Relaxed structures: AlAs/In0.25Al0.25Ga0.5As on GaAs(001)

Each layer is strained to the substrate's lattice, and an alloy is one quasirandom cell.

A superlattice of the two layers (Al30As48Ga12In6), relaxed in r2SCAN:
96
Lattice="7.9917 0 0 0 7.9917 0 0 0 34.6397" pbc="T T T"
Al 4.013 0.026 0.675
Al 7.977 0.023 0.674
Al 4.013 3.977 0.717
Al 7.976 3.976 0.683
As 1.999 0.006 2.079
As 5.996 0.026 2.117
As 1.99 3.993 2.097
As 6.004 3.973 2.135
Al 1.997 1.996 3.518
Al 1.997 5.999 3.509
Al 5.998 5.999 3.517
Al 5.998 1.996 3.56
As 0.004 5.997 4.938
As 3.995 5.996 4.934
As 0.013 1.997 4.957
As 3.987 1.998 4.952
Al 0.005 4.001 6.365
Al 3.994 4.001 6.364
Al 0.005 7.989 6.365
Al 3.994 7.989 6.363
As 5.996 0 7.779
As 1.999 3.999 7.789
As 5.995 3.997 7.784
As 1.998 7.99 7.784
Al 1.997 1.995 9.203
Al 5.996 1.995 9.203
Al 1.997 5.998 9.203
Al 5.996 5.998 9.202
As 0.001 1.995 10.628
As 3.995 1.987 10.62
As 0.002 5.997 10.624
As 3.994 6.005 10.615
Al 0.003 3.999 12.042
Al 3.991 3.999 12.013
Al 0.003 7.988 12.052
Al 3.992 7.988 12.056
As 2.014 3.998 13.448
As 5.976 4.006 13.431
As 1.995 7.988 13.487
As 5.996 7.98 13.472
Al 5.983 2.016 14.846
Al 2.007 2.015 14.885
Al 2.006 5.975 14.896
Al 5.981 5.974 14.888
As 7.97 2.086 16.242
As 4.016 1.998 16.291
As 7.986 5.9 16.281
As 3.997 5.993 16.332
Ga 4.011 0.019 17.736
Ga 4.01 3.976 17.735
In 7.955 0.014 17.795
Ga 7.965 3.974 17.78
As 2.016 3.907 19.138
As 2.11 0.092 19.222
As 5.959 3.993 19.229
As 5.857 7.989 19.322
Ga 2.062 2.02 20.684
Al 5.938 2.016 20.693
In 2.063 5.973 20.699
Al 5.924 5.971 20.698
As 0.006 1.998 21.997
As 7.891 5.993 22.089
As 4 2.008 22.22
As 4.092 5.988 22.316
Al 4.008 0.021 23.698
In 7.981 0.025 23.681
Ga 4.005 3.976 23.689
In 7.98 3.97 23.678
As 2.091 0.001 25.214
As 5.898 0.008 25.234
As 2.1 3.994 25.193
As 5.888 3.987 25.211
Ga 2.053 2.01 26.623
Ga 5.945 2.011 26.62
Ga 2.055 5.98 26.626
Al 5.948 5.98 26.623
As 7.984 2.081 27.945
As 0.002 5.901 27.964
As 4.012 1.995 28.103
As 4.004 5.997 28.123
Ga 4.009 0.014 29.538
In 7.967 0.007 29.489
Ga 4.009 3.983 29.526
Ga 7.978 3.977 29.47
As 1.984 3.909 30.887
As 2.075 0.089 30.983
As 6.007 3.997 30.964
As 5.908 7.987 31.067
Ga 2.011 2.023 32.437
Al 5.985 2.02 32.429
Al 5.983 5.97 32.441
In 2.011 5.969 32.455
As 4.004 2.026 33.88
As 7.989 2.004 33.855
As 4.101 5.976 33.979
As 7.89 5.991 33.953
